Relaxed structures: Im-3m Nb(110) on P21/m MoTe2(001)

9 cells of Nb(110) on 3 of MoTe2(001), with [3-31] along [1-10]; the film is strained by +0.8% and −4.6% in the plane and +2.7% along its normal. The learned potential PET-MAD placed the film on the substrate, for up to three pairs of terminations. DFT then relaxed up to 6 Å on each side of the interface, with the rest of the substrate held and the rest of the film rigid, and the same atoms of each slab alone.

The interface (Mo12Nb45Te24), relaxed in r2SCAN+rVV10:
81
Lattice="3.4973 6.3308 0 -6.9945 6.3308 0 0 0 35.84" pbc="T T F"
Te -2.618 5.041 6.557
Te 0.879 5.041 6.557
Te -2.618 11.372 6.557
Te -0.872 1.897 7.127
Te -4.369 8.228 7.127
Te -0.872 8.228 7.127
Mo -4.368 4.376 8.508
Mo -0.871 4.376 8.508
Mo -4.368 10.707 8.508
Mo -6.121 6.663 8.707
Mo -2.623 6.663 8.707
Mo 0.874 6.663 8.707
Te -2.622 2.803 10.056
Te 0.875 2.803 10.056
Te -2.622 9.134 10.056
Te -4.372 5.999 10.656
Te -0.874 5.999 10.656
Te 2.623 5.999 10.656
Te -0.896 9.721 13.518
Te -0.867 3.411 13.561
Te -4.382 9.83 13.691
Te -6.031 6.56 14.097
Te -2.697 6.583 14.086
Te 0.844 6.617 14.213
Mo -2.666 4.104 15.446
Mo -2.5 10.454 15.53
Mo -0.669 1.727 15.629
Mo 0.767 4.09 15.582
Mo -1.096 8.111 15.636
Mo -4.383 8.129 15.757
Te -0.933 5.685 17.114
Te -4.335 5.644 17.172
Te 2.6 5.628 17.253
Te 0.874 8.685 17.384
Te 0.844 2.406 17.721
Te -2.636 8.895 17.721
Nb -4.45 7.399 19.749
Nb -2.143 5.281 19.823
Nb 0.576 6.035 19.831
Nb -4.111 10.339 19.834
Nb -0.202 0.428 19.879
Nb -4.879 4.646 19.868
Nb -2.53 2.524 20.107
Nb -1.667 8.08 20.132
Nb 0.136 3.289 20.195
Nb 1.761 4.994 22.242
Nb -6.028 5.69 22.226
Nb -3.328 6.385 22.223
Nb -1.334 1.456 22.337
Nb -3.729 3.599 22.334
Nb -0.569 7.067 22.349
Nb -5.611 8.495 22.279
Nb -2.93 9.202 22.267
Nb -1.012 4.302 22.369
Nb -0.201 0.412 24.675
Nb -2.533 2.523 24.675
Nb 0.187 3.226 24.675
Nb -4.864 4.633 24.675
Nb -2.144 5.336 24.675
Nb 0.576 6.04 24.675
Nb -4.476 7.447 24.675
Nb -1.755 8.15 24.675
Nb -4.087 10.26 24.675
Nb -1.368 1.471 27.066
Nb -3.7 3.581 27.066
Nb -0.979 4.284 27.066
Nb 1.741 4.988 27.066
Nb -6.031 5.691 27.066
Nb -3.311 6.395 27.066
Nb -0.591 7.098 27.066
Nb -5.643 8.505 27.066
Nb -2.922 9.208 27.066
Nb -0.205 0.417 29.351
Nb -2.537 2.528 29.351
Nb 0.183 3.231 29.351
Nb -4.868 4.638 29.351
Nb -2.148 5.341 29.351
Nb 0.572 6.045 29.351
Nb -4.48 7.452 29.351
Nb -1.76 8.155 29.351
Nb -4.091 10.265 29.351

The strained slab of Im-3m Nb(110) alone (Nb45), relaxed in r2SCAN+rVV10:
45
Lattice="3.4973 6.3308 0 -6.9945 6.3308 0 0 0 22.4" pbc="T T F"
Nb -0.212 0.409 6.527
Nb -2.544 2.52 6.527
Nb 0.176 3.223 6.527
Nb -4.875 4.63 6.527
Nb -2.155 5.333 6.527
Nb 0.565 6.037 6.527
Nb -4.487 7.444 6.527
Nb -1.767 8.147 6.527
Nb -4.098 10.257 6.527
Nb -1.375 1.462 8.811
Nb -3.706 3.573 8.811
Nb -0.986 4.276 8.811
Nb 1.734 4.979 8.811
Nb -6.038 5.683 8.811
Nb -3.318 6.386 8.811
Nb -0.598 7.09 8.811
Nb -5.649 8.496 8.811
Nb -2.929 9.2 8.811
Nb -0.208 0.404 11.197
Nb -2.539 2.514 11.197
Nb 0.181 3.218 11.197
Nb -4.87 4.625 11.197
Nb -2.15 5.328 11.197
Nb 0.57 6.031 11.197
Nb -4.482 7.438 11.197
Nb -1.762 8.142 11.197
Nb -4.093 10.252 11.197
Nb -1.375 1.462 13.588
Nb -3.706 3.573 13.588
Nb -0.986 4.276 13.588
Nb 1.734 4.979 13.588
Nb -6.037 5.683 13.588
Nb -3.317 6.386 13.588
Nb -0.597 7.09 13.588
Nb -5.649 8.496 13.588
Nb -2.929 9.2 13.588
Nb -0.212 0.409 15.873
Nb -2.543 2.519 15.873
Nb 0.177 3.223 15.873
Nb -4.875 4.629 15.873
Nb -2.155 5.333 15.873
Nb 0.566 6.036 15.873
Nb -4.486 7.443 15.873
Nb -1.766 8.146 15.873
Nb -4.097 10.257 15.873
